Relaxed structures from a DFT study of these cases:
- Al on In's site near the interface of amorphous Al2O3 on amorphous In3GaZn2O8
- Al on In's site with added H near the interface of amorphous Al2O3 on amorphous In3GaZn2O8

They can include metastable forms and reference structures, such as a clean host or a free molecule. Learned potentials proposed many of the starting structures, and made any amorphous part.

A periodic cell (Al53Ga10HIn29O158Zn20, charge +1), relaxed in HSE06:
271
Lattice="11 0 0 0 11 0 0 0 26.1985" pbc="T T T"
O 0.352 10.065 0.227
O 7.551 9.443 0.279
In 8.281 3.498 0.376
O 5.551 7.173 0.648
In 2.589 3.723 0.668
Zn 6.926 0.202 0.799
Zn 3.592 0.326 0.763
O 9.299 5.143 1
Ga 5.752 5.276 1.044
In 3.489 7.464 1.113
In 9.405 9.094 1.104
O 5.996 3.171 1.155
O 1.343 7.709 1.164
O 3.876 5.214 1.427
In 0.14 6.004 1.401
Zn 0.06 2.367 1.661
O 9.176 2.265 1.751
O 3.28 9.675 1.778
O 3.308 2.001 1.948
Zn 1.335 9.743 1.971
O 1.058 3.953 2.297
O 9.484 7.474 2.422
O 5.902 0.085 2.467
O 8.899 10.486 2.621
O 0.875 0.767 2.673
O 6.589 5.65 2.735
Zn 8.528 5.688 2.681
In 5.374 2.081 2.775
O 3.973 7.26 3.192
Zn 4.106 5.141 3.409
Ga 2.386 1.511 3.527
Ga 10.327 0.037 3.638
Zn 8.87 2.674 3.579
O 0.6 6.481 3.632
In 4.293 9.461 3.586
O 0.297 9.404 3.673
O 7.146 1.905 4.049
O 4.763 3.499 4.14
O 9.416 4.482 4.056
Ga 10.235 7.724 4.124
In 7.297 10.674 4.186
O 3.638 0.368 4.347
In 0.643 4.423 4.321
Zn 2.341 7.09 4.294
O 6.148 8.929 4.254
In 6.51 6.92 4.478
O 10.024 1.486 4.692
O 1.765 2.567 4.91
O 2.716 5.272 4.874
O 8.568 7.147 5.019
O 3.01 8.663 5.28
Zn 1.222 9.447 5.415
O 8.945 10.15 5.503
In 6.293 3.009 5.592
O 6.759 5.12 5.673
O 10.863 8.081 5.916
Zn 4.529 0.522 6.087
In 8.949 5.037 6.059
O 6.553 0.406 6.255
In 3.049 3.853 6.255
O 0.113 4.847 6.31
In 8.958 1.041 6.496
Zn 1.053 1.554 6.508
O 4.548 2.43 6.591
O 5.535 7.32 6.589
O 8.072 3.05 6.757
In 8.909 8.472 6.85
O 1.315 10.629 6.885
H 6.197 7.967 7.03
Zn 0.374 6.569 7.089
In 3.816 8.406 7.21
Zn 5.848 5.476 7.354
O 10.506 1.863 7.56
O 9.304 6.448 7.64
O 4.555 10.36 7.677
O 2.093 2.757 7.751
O 1.784 7.779 7.885
O 7.094 8.889 7.87
O 4.146 4.773 8.032
Al 6.447 10.811 8.085
Ga 0.92 9.491 8.239
O 8.189 0.409 8.382
In 4.003 2.486 8.672
O 5.936 1.591 8.849
In 7.708 2.777 8.849
O 10.165 9.147 8.757
O 6.794 4.799 8.936
In 0.326 2.956 9.101
Zn 8.624 5.579 9.252
O 4.349 8.098 9.256
O 9.409 3.825 9.669
In 6.554 8.211 9.847
O 1.835 9.657 9.838
Zn 2.236 7.555 9.854
In 4 10.158 9.891
O 3.248 1.076 10.003
O 6.148 10.249 9.979
In 9.211 0.089 10.135
In 4.766 5.21 10.052
O 8.456 7.23 10.348
Ga 10.117 8.068 10.332
O 10.835 1.282 10.354
O 1.781 3.747 10.354
O 4.6 3.241 10.637
O 0.481 6.917 10.605
Zn 1.488 0.418 10.689
O 7.936 1.709 10.831
Zn 5.941 1.609 10.893
O 3.178 6.332 11.038
O 5.97 6.552 11.077
Ga 2.956 2.782 11.525
O 9.804 9.532 11.487
In 1.396 5.313 11.814
In 9.183 2.967 11.874
O 3.721 9.573 12.014
Zn 7.82 6.431 12.116
O 2.072 1.339 12.304
In 4.467 7.511 12.269
O 10.82 3.998 12.391
O 7.913 4.564 12.562
O 5.34 1.239 12.675
O 6.213 8.594 12.671
O 2.915 4.126 12.787
Zn 5.466 10.358 12.894
O 9.999 1.428 13.299
Ga 9.891 8.994 13.283
O 8.66 7.61 13.458
Ga 0.818 1.46 13.601
O 0.598 8.404 13.706
In 2.437 9.464 13.659
O 0.87 5.691 13.951
O 3.405 7.554 13.988
Al 10.935 4.24 14.115
Ga 5.884 2.083 14.194
O 5.665 3.919 14.223
Al 7.514 4.246 14.257
O 7.694 2.44 14.425
Zn 3.818 4.482 14.361
In 7.102 8.5 14.582
O 1.331 10.977 14.568
O 0.927 2.918 14.714
O 6.332 10.445 14.697
O 9.406 9.953 14.807
Al 0.724 7.098 14.912
O 9.415 4.531 14.958
In 9.117 1.104 15.205
O 7.262 5.727 15.335
O 3.036 9.389 15.717
O 10.18 7.267 15.82
Al 3.617 7.64 15.848
O 5.24 1.59 15.911
O 4.035 5.781 15.898
Al 8.958 5.969 15.927
O 5.604 7.693 15.943
O 1.896 6.876 16.179
Al 6.131 0.08 16.303
O 3.002 3.542 16.266
Al 9.751 8.974 16.285
Al 1.805 10.542 16.274
Al 5.756 5.866 16.386
Al 1.205 2.663 16.473
O 8.062 8.494 16.605
O 10.366 2.094 16.656
Al 2.364 5.205 16.699
O 7.812 0.433 16.785
O 2.026 1.167 16.884
Al 4.534 2.887 16.946
O 0.267 9.731 16.934
O 0.64 4.319 17.047
O 5.734 4.195 17.209
Al 9.771 3.583 17.426
O 5.481 9.861 17.4
O 8.882 5.161 17.498
Al 6.527 8.29 17.487
O 8.034 2.902 17.852
O 3.822 7.768 17.859
O 6.616 6.423 17.957
Al 7.26 4.479 18.108
O 2.572 10.284 18.209
Al 4.065 9.42 18.343
Al 7.909 1.244 18.351
O 4.201 2.052 18.443
O 2.529 5.324 18.45
Al 2.535 1.161 18.709
Al 0.814 9.637 18.674
O 1.419 2.59 18.84
Al 2.692 6.98 18.959
Al 1.095 4.389 19.093
O 6.46 0.63 19.17
O 10.19 3.512 19.206
O 1.314 8.022 19.169
O 6.799 8.563 19.244
O 10.141 9.111 19.285
O 9.324 0.905 19.367
O 0.024 5.771 19.462
O 0.769 0.216 19.581
Al 10.883 1.87 19.566
Al 7.198 6.833 19.69
O 7.485 4.782 19.866
Al 10.652 7.46 19.922
Al 5.066 1.581 19.96
Al 9.42 5.066 19.98
O 8.909 6.834 20.041
O 4.509 9.397 20.139
Al 6.362 10.025 20.286
Al 9.474 10.378 20.268
O 3.349 0.915 20.39
O 3.415 6.805 20.554
O 1.825 4.34 20.918
O 5.918 6.43 20.882
O 5.89 2.881 20.967
O 7.958 10.233 21.063
O 0.431 1.916 21.301
Al 6.119 4.68 21.33
Al 4.804 7.806 21.292
O 5.558 0.411 21.391
Al 0.934 0.201 21.478
Al 3.784 10.528 21.476
O 0.142 7.448 21.634
O 2.076 9.854 21.576
O 9.817 4.655 21.656
Al 2.927 5.526 21.659
O 10.391 10.419 21.754
O 6.138 8.835 21.965
Al 1.362 3.118 22.1
O 4.345 4.606 22.238
Al 6.479 1.731 22.291
Al 1.687 8.168 22.404
Al 0.096 5.772 22.542
O 3.607 8.263 22.598
Al 7.541 9.588 22.646
O 8.143 2.296 22.701
O 7.165 4.862 22.845
O 1.867 6.319 22.823
O 2.749 2.425 23.02
Al 8.802 4.088 22.992
O 3.969 10.928 23.297
O 0.625 4.054 23.351
Al 10.423 9.989 23.441
O 0.993 0.427 23.454
Al 4.126 3.412 23.532
O 8.949 8.898 23.475
O 7.033 0.087 23.585
O 5.567 2.389 23.701
O 9.815 5.905 23.791
Al 2.631 0.864 23.881
O 0.723 8.812 23.878
O 4.987 6.438 24.147
Al 8.48 1.439 24.244
Al 4.117 7.904 24.225
Al 6.534 5.759 24.254
Al 5.4 10.8 24.341
Al 9.226 7.388 24.434
O 9.804 0.302 24.576
O 9.329 3.364 24.61
O 5.366 9.099 24.821
O 7.534 7.11 24.862
Al 0.062 3.824 24.98
O 4.003 3.374 25.321
Al 0.508 0.596 25.354
O 2.801 8.063 25.372
O 2.331 0.625 25.559
Al 5.676 2.566 25.604
O 6.596 4.613 25.607
Al 1 8.416 25.639
O 7.446 1.771 25.661
O 5.181 0.74 25.843
O 10.241 7.785 25.819
Al 6.518 8.201 25.829
O 0.414 2.303 25.892
O 1.041 4.902 25.987
